Relaxed structures: PtSi on ZnTe(110)

The contact is strained to fit the semiconductor's face, in one or more orientations, and the learned potential PET-MAD chose the terminations. DFT then relaxed each cell, with the semiconductor's middle held.

A periodic cell with two interfaces (Pt36Si32Te42Zn41), relaxed in r2SCAN:
151
Lattice="0 6.1147 0 -12.9711 0 0 -3.5197 -0.0039 43.181" pbc="T T T"
Zn -12.971 0 1.081
Zn -8.647 0 1.081
Zn -4.324 0 1.081
Te -10.809 1.529 1.081
Te -6.486 1.529 1.081
Te -2.162 1.529 1.081
Zn -10.809 3.057 3.243
Zn -6.486 3.057 3.243
Zn -2.162 3.057 3.243
Te -12.971 4.586 3.243
Te -8.647 4.586 3.243
Te -4.324 4.586 3.243
Zn -12.971 0 5.405
Zn -8.647 0 5.405
Zn -4.324 0 5.405
Te -10.809 1.529 5.405
Te -6.486 1.529 5.405
Te -2.162 1.529 5.405
Te -4.324 4.583 7.543
Zn -10.802 3.06 7.576
Zn -6.483 3.066 7.557
Zn -2.164 3.074 7.554
Te -12.964 4.598 7.578
Te -8.648 4.595 7.57
Zn -8.606 0.01 9.742
Zn -12.997 0.082 9.7
Te -6.451 1.513 9.683
Te -2.204 1.538 9.695
Te -10.793 1.543 9.764
Zn -4.329 6.027 9.758
Zn -6.29 3.013 11.842
Zn -2.297 3.132 11.784
Zn -10.824 3.274 11.757
Te -8.541 4.538 11.863
Te -13.045 4.679 11.865
Te -4.325 4.713 12.005
Te -6.305 1.414 14.006
Te -2.19 1.595 14.082
Zn -8.407 5.919 14.097
Te -11.351 2.129 14.169
Zn -13.271 5.775 14.299
Pt -4.069 0.148 15.454
Pt -13.66 3.391 15.547
Pt -10.473 0.038 15.597
Pt -7.039 3.323 15.665
Si -11.307 4.007 16.018
Si -4.873 4.092 15.977
Si -8.722 4.819 16.404
Si -2.333 4.945 16.359
Pt -3.118 2.65 17.019
Pt -12.941 5.687 16.958
Pt -9.554 2.574 17.087
Pt -6.377 5.635 17.125
Si -13.722 1.824 17.404
Si -7.206 1.781 17.428
Si -4.572 0.885 17.848
Si -11.131 0.867 17.887
Pt -8.733 0.14 18.446
Pt -11.977 3.218 18.389
Pt -2.212 0.178 18.481
Pt -5.482 3.176 18.488
Si -9.532 3.949 19.021
Si -3.027 3.954 18.994
Si -13.392 4.917 19.43
Si -6.91 4.91 19.421
Pt -7.8 2.546 19.978
Pt -14.233 2.558 19.979
Pt -10.996 5.62 19.96
Pt -4.473 5.615 19.974
Si -5.329 1.835 20.481
Si -11.849 1.858 20.469
Si -9.242 0.884 20.94
Si -2.731 0.891 20.958
Pt -13.267 0.181 21.499
Pt -6.789 0.171 21.466
Pt -10.112 3.225 21.489
Pt -3.587 3.231 21.5
Si -14.152 3.934 22.027
Si -7.675 3.938 21.997
Si -11.549 4.901 22.514
Si -5.036 4.916 22.466
Pt -9.164 5.602 22.934
Pt -12.396 2.565 23.039
Pt -5.919 2.572 22.97
Pt -2.608 5.622 22.987
Si -10 1.834 23.542
Si -3.471 1.894 23.545
Si -7.388 0.892 23.884
Si -13.869 0.912 23.971
Pt -4.886 0.17 24.495
Pt -8.231 3.195 24.472
Pt -11.421 0.142 24.589
Pt -14.66 3.221 24.574
Si -5.776 3.963 24.985
Si -12.265 3.928 25.109
Si -9.693 4.847 25.6
Si -3.224 4.882 25.645
Pt -7.339 5.627 25.8
Pt -4.033 2.629 25.899
Pt -13.855 5.654 25.911
Pt -10.471 2.572 26.025
Si -8.187 1.708 26.524
Si -14.655 1.784 26.619
Si -5.645 0.987 26.855
Si -12.081 0.917 26.994
Pt -6.547 3.192 27.202
Pt -3.415 0.405 27.434
Pt -12.882 3.078 27.392
Pt -9.774 0.269 27.517
Zn -9.917 2.666 28.705
Zn -4.749 2.357 28.861
Te -8.109 4.654 28.926
Te -11.982 5.159 28.875
Zn -14.743 2.759 29.043
Te -3.543 4.701 29.326
Te -5.674 1.53 31.247
Te -9.992 1.601 31.21
Zn -7.833 6.099 31.199
Zn -12.179 0.153 31.345
Te -14.395 1.561 31.361
Zn -3.557 0.005 31.537
Zn -9.989 3.083 33.408
Zn -5.709 3.053 33.425
Te -12.16 4.611 33.406
Te -7.841 4.617 33.405
Zn -14.319 3.091 33.498
Te -3.535 4.546 33.583
Te -14.314 1.522 35.625
Te -10.003 1.547 35.581
Te -5.705 1.537 35.602
Zn -12.149 6.109 35.609
Zn -7.855 6.107 35.609
Zn -3.533 0.039 35.667
Zn -14.329 3.053 37.776
Zn -10.005 3.053 37.776
Zn -5.682 3.053 37.776
Te -12.167 4.582 37.776
Te -7.843 4.582 37.776
Te -3.52 4.582 37.776
Zn -12.167 -0.004 39.938
Zn -7.843 -0.004 39.938
Zn -3.52 -0.004 39.938
Te -14.329 1.525 39.938
Te -10.005 1.525 39.938
Te -5.682 1.525 39.938
Zn -14.329 3.053 42.1
Zn -10.005 3.053 42.1
Zn -5.682 3.053 42.1
Te -12.167 4.582 42.1
Te -7.843 4.582 42.1
Te -3.52 4.582 42.1

A periodic cell with two interfaces (Pt50Si40Te52Zn52), relaxed in r2SCAN:
194
Lattice="0 6.1147 0 -17.2949 0 0 5.05 0.4524 41.193" pbc="T T T"
Te -15.133 1.529 1.081
Te -10.809 1.529 1.081
Te -6.486 1.529 1.081
Te -2.162 1.529 1.081
Zn -12.971 6.115 1.081
Zn -8.647 6.115 1.081
Zn -4.324 6.115 1.081
Zn 0 6.115 1.081
Zn -15.133 3.057 3.243
Zn -10.809 3.057 3.243
Zn -6.486 3.057 3.243
Zn -2.162 3.057 3.243
Te -12.971 4.586 3.243
Te -8.647 4.586 3.243
Te -4.324 4.586 3.243
Te 0 4.586 3.243
Te -15.133 1.529 5.405
Te -10.809 1.529 5.405
Te -6.486 1.529 5.405
Te -2.162 1.529 5.405
Zn -12.971 6.115 5.405
Zn -8.647 6.115 5.405
Zn -4.324 6.115 5.405
Zn 0 6.115 5.405
Zn -15.131 3.101 7.54
Zn -10.827 3.088 7.546
Zn -6.441 3.081 7.549
Zn -2.152 3.127 7.515
Te -8.633 4.523 7.526
Te -12.979 4.613 7.602
Te -4.304 4.622 7.594
Te 0.014 4.635 7.591
Te -10.765 1.43 9.621
Te -6.472 1.422 9.632
Zn 0.02 0.139 9.7
Te -15.113 1.619 9.733
Te -2.161 1.673 9.689
Zn -8.622 5.991 9.691
Zn -13.016 6.099 9.836
Zn -4.203 6.108 9.825
Te -0.838 5.212 11.979
Zn -10.432 1.81 12.141
Zn -15.393 2.632 12.099
Zn -1.847 2.692 12.095
Zn -6.697 1.81 12.159
Te -8.569 4.859 12.242
Te -12.465 4.95 12.159
Te -4.735 4.958 12.198
Pt -8.564 0.994 13.847
Pt -12.121 0.969 13.917
Pt -10.329 3.54 13.94
Pt 0.211 3.492 13.879
Pt -5.029 0.96 13.953
Pt -1.49 0.961 13.96
Pt -13.947 3.531 13.975
Pt -6.78 3.533 13.97
Pt -3.328 3.455 14.025
Pt -15.499 1.096 14.102
Si -3.253 5.744 14.785
Si 0.212 5.696 14.814
Si -13.863 5.757 14.811
Si -10.354 5.815 14.798
Si -6.793 5.804 14.833
Si -12.093 2.81 15.439
Si -8.565 2.804 15.447
Si -5.077 2.765 15.548
Si -1.609 2.757 15.526
Si 1.771 2.8 15.693
Pt -8.562 0.481 16.622
Pt -10.298 4.175 16.624
Pt -12.055 0.474 16.687
Pt -5.082 0.475 16.73
Pt -1.663 0.473 16.744
Pt -13.757 4.172 16.708
Pt -6.833 4.174 16.665
Pt -3.362 4.16 16.72
Pt 0.028 4.159 16.694
Pt 1.781 0.454 16.858
Si -10.301 1.857 17.598
Si -6.825 1.856 17.638
Si -13.765 1.849 17.691
Si -3.367 1.867 17.713
Si 0.047 1.85 17.75
Si -12.01 4.891 18.43
Si -8.556 4.895 18.391
Si -5.091 4.9 18.473
Si -1.669 4.912 18.528
Si 1.774 4.876 18.544
Pt -8.519 1.109 19.449
Pt -10.267 3.456 19.398
Pt -12.038 1.119 19.458
Pt -13.741 3.482 19.468
Pt -6.828 3.478 19.454
Pt -3.389 3.495 19.542
Pt 0.042 3.488 19.541
Pt -5.067 1.121 19.556
Pt -1.66 1.13 19.578
Pt 1.767 1.129 19.618
Si -10.27 5.829 20.423
Si -13.773 5.824 20.501
Si -6.81 5.814 20.516
Si -3.381 5.809 20.619
Si 0.056 5.801 20.616
Si -8.542 2.738 21.249
Si -12.033 2.77 21.255
Si -5.111 2.744 21.366
Si -1.653 2.731 21.417
Si 1.815 2.737 21.392
Pt -12.041 0.46 22.21
Pt -13.752 4.168 22.24
Pt -10.27 4.166 22.169
Pt -8.533 0.439 22.257
Pt -6.856 4.129 22.277
Pt -5.132 0.437 22.385
Pt -1.681 0.411 22.377
Pt 1.808 0.416 22.383
Pt -3.393 4.11 22.404
Pt 0.089 4.109 22.389
Si -10.316 1.827 23.284
Si -6.878 1.802 23.517
Si 0.119 1.79 23.518
Si -13.728 1.638 23.617
Si -3.399 1.803 23.562
Si -11.981 4.948 23.965
Si -5.153 4.884 24.17
Si 1.966 4.869 24.222
Si -8.675 4.966 24.164
Si -1.57 4.93 24.259
Pt -10.36 3.54 24.915
Pt -11.836 0.978 25.006
Pt -8.736 1.101 24.967
Pt -13.532 3.5 24.991
Pt -5.14 1.04 25.124
Pt 1.774 1.006 25.12
Pt -1.599 1.108 25.054
Pt -6.934 3.622 25.054
Pt -3.387 3.601 25.198
Pt 0.154 3.55 25.157
Te -7.168 5.848 26.694
Te -3.268 5.887 26.743
Zn -10.259 1.966 26.831
Te -12.055 5.026 26.85
Zn -5.274 2.88 26.886
Zn -1.552 2.851 26.915
Zn 2.182 2.869 26.892
Te 1.044 5.352 27.12
Zn -12.341 6.414 29.21
Zn -7.82 0.457 29.256
Te 2.863 1.944 29.282
Zn 0.657 0.49 29.421
Zn -3.565 0.563 29.365
Te -10.108 1.786 29.372
Te -5.71 2.097 29.36
Te -1.428 2.097 29.401
Zn -10.09 3.514 31.431
Zn 2.875 3.456 31.446
Te -12.274 4.981 31.441
Te -7.909 5.026 31.416
Zn -5.732 3.568 31.539
Te 0.742 5.033 31.514
Te -3.591 5.093 31.472
Zn -1.439 3.594 31.563
Zn -12.24 0.426 33.6
Zn -7.937 0.437 33.603
Zn -3.599 0.478 33.65
Zn 0.742 0.462 33.649
Te -10.085 1.98 33.604
Te -5.77 1.978 33.637
Te -1.431 1.983 33.646
Te 2.9 1.969 33.632
Zn -10.083 3.51 35.788
Zn -5.759 3.51 35.788
Zn -1.436 3.51 35.788
Zn 2.888 3.51 35.788
Te -12.245 5.038 35.788
Te -7.921 5.038 35.788
Te -3.597 5.038 35.788
Te 0.726 5.038 35.788
Zn -12.245 0.452 37.95
Zn -7.921 0.452 37.95
Zn -3.597 0.452 37.95
Zn 0.726 0.452 37.95
Te -10.083 1.981 37.95
Te -5.759 1.981 37.95
Te -1.436 1.981 37.95
Te 2.888 1.981 37.95
Zn -10.083 3.51 40.112
Zn -5.759 3.51 40.112
Zn -1.436 3.51 40.112
Zn 2.888 3.51 40.112
Te -12.245 5.038 40.112
Te -7.921 5.038 40.112
Te -3.597 5.038 40.112
Te 0.726 5.038 40.112

A periodic cell with two interfaces (Pt54Si50Te48Zn49), relaxed in r2SCAN:
201
Lattice="0 6.1147 0 -17.2949 0 0 0.0778 2.9436 41.631" pbc="T T T"
Te -15.133 1.529 1.081
Te -10.809 1.529 1.081
Te -6.486 1.529 1.081
Te -2.162 1.529 1.081
Zn -12.971 6.115 1.081
Zn -8.647 6.115 1.081
Zn -4.324 6.115 1.081
Zn 0 6.115 1.081
Zn -15.133 3.057 3.243
Zn -10.809 3.057 3.243
Zn -6.486 3.057 3.243
Zn -2.162 3.057 3.243
Te -12.971 4.586 3.243
Te -8.647 4.586 3.243
Te -4.324 4.586 3.243
Te 0 4.586 3.243
Te -15.133 1.529 5.405
Te -10.809 1.529 5.405
Te -6.486 1.529 5.405
Te -2.162 1.529 5.405
Zn -12.971 6.115 5.405
Zn -8.647 6.115 5.405
Zn -4.324 6.115 5.405
Zn 0 6.115 5.405
Zn -10.864 3.124 7.514
Zn -6.448 3.147 7.499
Te -8.654 4.593 7.532
Te -4.263 4.572 7.528
Zn -2.092 2.971 7.638
Te -13.045 4.563 7.554
Te 0.012 4.572 7.564
Zn -15.193 2.926 7.692
Zn -8.603 6.251 9.538
Zn -4.245 6.331 9.453
Te -10.856 1.569 9.636
Zn -13.106 6.217 9.59
Te -6.464 1.65 9.665
Zn -0.058 6.174 9.678
Te -2.154 1.645 9.873
Te -15.194 1.575 9.959
Te -0.269 4.4 11.829
Te -4.61 5.013 11.85
Zn -10.935 2.846 11.932
Te -9.269 5.229 11.894
Zn -5.765 2.616 12.019
Te -13.031 4.545 11.955
Zn -15.232 3.762 13.226
Zn -3.032 3.769 13.636
Pt -9.979 1.334 13.797
Si -8.785 3.559 13.804
Si -0.173 5.957 13.825
Pt -1.151 2.037 13.903
Pt -12.832 2.061 13.874
Si -11.962 5.975 13.859
Si -5.898 5.978 13.947
Pt -15.638 1.414 13.981
Pt -4.108 1.458 13.999
Pt -6.966 2.027 14.101
Si -11.075 2.777 15.409
Si -16.75 2.852 15.446
Pt -7.075 4.498 15.435
Pt -10.054 5.012 15.417
Si -13.959 6.748 15.437
Si -2.313 6.747 15.353
Si -5.173 2.885 15.521
Pt -15.774 5.107 15.499
Si -8.249 6.666 15.454
Pt -1.302 4.524 15.569
Pt -12.877 4.53 15.665
Pt -4.187 5.19 15.687
Pt -7.169 2.042 17.113
Pt -1.36 2.038 17.121
Pt -10.053 1.403 17.222
Pt -12.91 2.058 17.159
Si -8.957 3.724 17.187
Si -3.124 3.715 17.242
Si -14.723 3.757 17.217
Si -6.076 5.87 17.236
Si -0.224 5.899 17.242
Pt -15.778 1.468 17.318
Si -11.828 5.895 17.283
Pt -4.269 1.488 17.362
Pt -1.248 4.475 18.912
Pt -9.911 5.112 18.947
Pt -4.143 5.135 18.946
Si -8.141 6.842 18.945
Si -2.354 6.82 18.916
Si -16.763 2.83 19.03
Si -11.06 2.818 18.956
Si -5.312 2.839 19.004
Pt -12.825 4.493 18.96
Pt -7.047 4.499 19.01
Pt -15.68 5.145 19.038
Si -13.904 6.839 18.976
Pt -1.379 2.057 20.671
Si -8.915 3.741 20.704
Si -3.147 3.757 20.692
Si -11.821 5.867 20.73
Si -6.04 5.873 20.736
Si -0.27 5.863 20.72
Pt -10.03 7.557 20.672
Pt -4.264 7.559 20.725
Pt -12.888 2.075 20.76
Pt -7.145 2.066 20.752
Si -14.659 3.751 20.76
Pt -15.775 7.57 20.794
Pt -1.294 4.485 22.448
Pt -9.918 5.138 22.395
Si -2.405 6.794 22.429
Si -16.813 2.813 22.506
Si -11.048 2.812 22.459
Si -5.244 2.802 22.487
Pt -12.795 4.498 22.517
Pt -7.036 4.489 22.518
Pt -15.685 5.13 22.509
Pt -4.171 5.128 22.462
Si -13.893 6.842 22.548
Si -8.169 6.814 22.476
Pt -1.396 2.023 24.142
Pt -7.151 2.061 24.206
Si -14.699 3.724 24.214
Si -8.938 3.773 24.191
Si -3.189 3.755 24.245
Si -6.01 5.894 24.2
Si -0.308 5.874 24.204
Pt -10.026 7.602 24.188
Si -11.825 5.894 24.257
Pt -4.263 7.547 24.27
Pt -15.822 7.551 24.264
Pt -12.92 2.08 24.389
Pt -1.357 4.471 25.824
Pt -7.074 4.523 25.868
Pt -15.767 5.074 25.891
Pt -9.981 5.18 25.859
Si -5.28 2.85 25.99
Si -16.775 2.855 26.026
Si -10.992 2.946 25.976
Si -14.008 6.74 26.033
Si -2.372 6.698 25.976
Si -8.087 6.75 25.978
Pt -12.87 4.565 26.08
Pt -4.217 5.089 26.128
Pt -12.755 2.08 27.421
Pt -1.269 2.099 27.386
Pt -9.83 7.559 27.397
Pt -6.975 2.033 27.526
Pt -4.1 7.571 27.475
Si -14.605 3.627 27.636
Si -3.093 3.614 27.641
Si -11.67 6.038 27.612
Si -5.983 5.954 27.656
Pt -15.711 7.585 27.661
Zn -8.884 3.887 27.842
Zn -0.479 5.863 27.955
Te -15.36 5.293 29.447
Zn -17.203 2.566 29.531
Zn -8.537 7.887 29.519
Te -6.593 4.429 29.626
Zn -12.498 2.675 29.766
Te -1.918 4.484 29.773
Te -10.904 4.749 29.78
Te -4.286 7.622 31.631
Zn -6.282 5.952 31.882
Te 0.041 7.555 31.928
Zn -15.08 6.085 32.01
Zn -10.755 6.1 32.029
Zn -2.241 6.096 32.004
Te -8.525 7.473 32.03
Te -12.919 7.599 32.011
Zn -4.257 2.781 33.937
Zn -12.898 3.012 34.147
Zn -8.517 3.026 34.122
Zn 0.025 2.979 34.086
Te -15.078 4.477 34.067
Te -10.724 4.475 34.086
Te -6.343 4.457 34.061
Te -2.143 4.456 34.067
Zn -15.055 6.001 36.226
Zn -10.732 6.001 36.226
Zn -6.408 6.001 36.226
Zn -2.084 6.001 36.226
Te -17.217 7.53 36.226
Te -12.893 7.53 36.226
Te -8.57 7.53 36.226
Te -4.246 7.53 36.226
Zn -17.217 2.944 38.388
Zn -12.893 2.944 38.388
Zn -8.57 2.944 38.388
Zn -4.246 2.944 38.388
Te -15.055 4.472 38.388
Te -10.732 4.472 38.388
Te -6.408 4.472 38.388
Te -2.084 4.472 38.388
Zn -15.055 6.001 40.55
Zn -10.732 6.001 40.55
Zn -6.408 6.001 40.55
Zn -2.084 6.001 40.55
Te -17.217 7.53 40.55
Te -12.893 7.53 40.55
Te -8.57 7.53 40.55
Te -4.246 7.53 40.55

A periodic cell with two interfaces (Pt48Si40Te39Zn40), relaxed in r2SCAN:
167
Lattice="4.3237 6.1147 0 -8.6474 6.1147 0 0.348 3.6527 45.0758" pbc="T T T"
Zn -4.324 6.115 1.081
Zn 0 6.115 1.081
Te -6.486 7.643 1.081
Te -2.162 7.643 1.081
Te 2.162 7.643 1.081
Zn -4.324 12.229 1.081
Zn -2.162 3.057 3.243
Te -4.324 4.586 3.243
Te 0 4.586 3.243
Zn -6.486 9.172 3.243
Zn -2.162 9.172 3.243
Te -4.324 10.701 3.243
Zn -4.324 6.115 5.405
Zn 0 6.115 5.405
Te -6.486 7.643 5.405
Te -2.162 7.643 5.405
Te 2.162 7.643 5.405
Zn -4.324 12.229 5.405
Te -4.323 4.494 7.466
Zn -6.51 9.23 7.529
Te -4.299 10.647 7.521
Zn -2.127 3.047 7.617
Te 0.003 4.65 7.656
Zn -2.15 9.049 7.66
Zn -4.229 6.06 9.543
Zn -4.369 12.324 9.508
Te -6.442 7.544 9.567
Zn 0.006 6.377 9.708
Te -2.229 7.705 9.913
Te 2.242 7.77 9.926
Te -4.231 4.351 11.539
Te -4.518 10.717 11.749
Zn -6.353 8.476 11.963
Te 0.383 5.191 12.495
Zn 2.594 8.315 12.771
Zn -3.698 8.237 12.914
Zn -1.83 11.46 12.924
Pt 0.633 2.846 13.803
Pt -3.616 5.859 13.842
Pt 2.851 5.862 13.819
Pt -1.45 8.934 13.904
Pt 0.698 7.384 14.332
Pt -5.816 7.451 14.298
Pt -1.47 4.353 14.364
Pt -3.637 10.501 14.459
Si -1.665 6.77 14.827
Si 0.582 9.779 14.784
Si -3.845 12.958 14.842
Si -6.057 9.846 14.958
Si -4.375 6.491 15.979
Si 2.093 6.494 16.029
Si -2.173 9.544 16.037
Si -0.06 3.442 16.056
Pt -4.724 8.938 16.749
Pt 1.787 9.005 16.748
Pt -2.56 12.049 16.727
Pt -0.367 5.918 16.764
Pt -2.497 7.517 17.345
Pt 1.831 4.445 17.365
Pt 3.963 7.503 17.372
Pt -0.36 10.579 17.369
Si -2.237 4.97 17.993
Si -6.568 7.994 18.005
Si -0.072 8.028 17.987
Si -4.403 11.067 17.999
Si 0.337 5.306 19.063
Si -3.962 8.354 19.058
Si 2.51 8.363 19.069
Si -1.815 11.418 19.056
Pt 0.776 2.929 19.734
Pt -3.543 5.989 19.737
Pt 2.936 5.986 19.742
Pt -1.389 9.044 19.738
Pt -1.543 4.234 20.382
Pt -5.864 7.295 20.372
Pt 0.619 7.295 20.371
Pt -3.706 10.349 20.373
Si -1.741 6.91 21.04
Si -6.075 9.971 21.034
Si 0.41 9.973 21.035
Si -3.91 13.029 21.03
Si -0.053 3.428 22.091
Si -4.353 6.503 22.077
Si 2.106 6.487 22.079
Si -2.195 9.562 22.082
Pt -4.798 8.84 22.731
Pt 1.673 8.836 22.721
Pt -2.634 11.9 22.731
Pt -0.483 5.78 22.759
Pt 1.846 4.485 23.37
Pt 4.001 7.528 23.368
Pt -2.453 7.571 23.375
Pt -0.289 10.635 23.386
Si -4.43 10.985 24.035
Si -2.262 4.855 24.067
Si -6.597 7.941 24.054
Si -0.097 7.935 24.069
Si -3.902 8.413 25.107
Si 2.575 8.374 25.105
Si -1.741 11.478 25.11
Si 0.389 5.314 25.151
Pt 2.927 5.971 25.729
Pt -3.492 6.043 25.777
Pt -7.842 9.048 25.755
Pt -1.357 9.098 25.768
Pt -3.642 10.464 26.341
Pt -1.512 4.254 26.359
Pt -5.779 7.402 26.363
Pt 0.68 7.39 26.365
Si -1.64 6.918 27.111
Si -6.07 9.995 27.111
Si 0.429 10.029 27.092
Si -3.937 13.093 27.056
Si 2.067 6.5 28.227
Si -4.42 6.622 28.212
Si -2.307 9.737 28.234
Si -0.482 3.825 28.565
Pt -2.519 12.081 28.691
Pt 1.708 8.989 28.794
Pt -4.608 9.066 28.774
Pt -0.237 6.113 28.908
Pt -4.7 13.664 29.193
Pt -2.438 7.555 29.276
Pt -6.88 10.434 29.268
Pt -0.328 10.67 29.3
Zn -4.526 11.262 30.093
Zn -2.196 5.119 30.294
Te -0.093 8.413 30.768
Zn -1.719 12.524 31.043
Te -7.689 8.599 31.215
Te -4.039 8.176 31.309
Te -1.902 5.135 33.032
Te -6.117 11.589 33.019
Zn 0.288 9.744 33.28
Te -1.862 11.273 33.33
Zn 0.402 3.926 33.357
Zn -4.133 9.954 33.362
Zn -1.892 6.685 35.257
Zn 2.575 6.746 35.299
Te 0.311 8.157 35.348
Te -4.017 8.26 35.373
Zn -1.858 12.878 35.409
Te -3.963 14.455 35.379
Zn 0.346 3.704 37.547
Te -1.852 5.188 37.467
Zn 0.323 9.746 37.49
Zn -3.993 9.784 37.537
Te -6.13 11.338 37.489
Te -1.826 11.297 37.526
Zn -1.814 6.71 39.671
Zn 2.51 6.71 39.671
Te -3.976 8.239 39.671
Te 0.348 8.239 39.671
Zn -1.814 12.825 39.671
Te -3.976 14.353 39.671
Zn 0.348 3.653 41.833
Te -1.814 5.181 41.833
Zn -3.976 9.767 41.833
Zn 0.348 9.767 41.833
Te -6.138 11.296 41.833
Te -1.814 11.296 41.833
Zn -1.814 6.71 43.995
Zn 2.51 6.71 43.995
Te -3.976 8.239 43.995
Te 0.348 8.239 43.995
Zn -1.814 12.825 43.995
Te -3.976 14.353 43.995
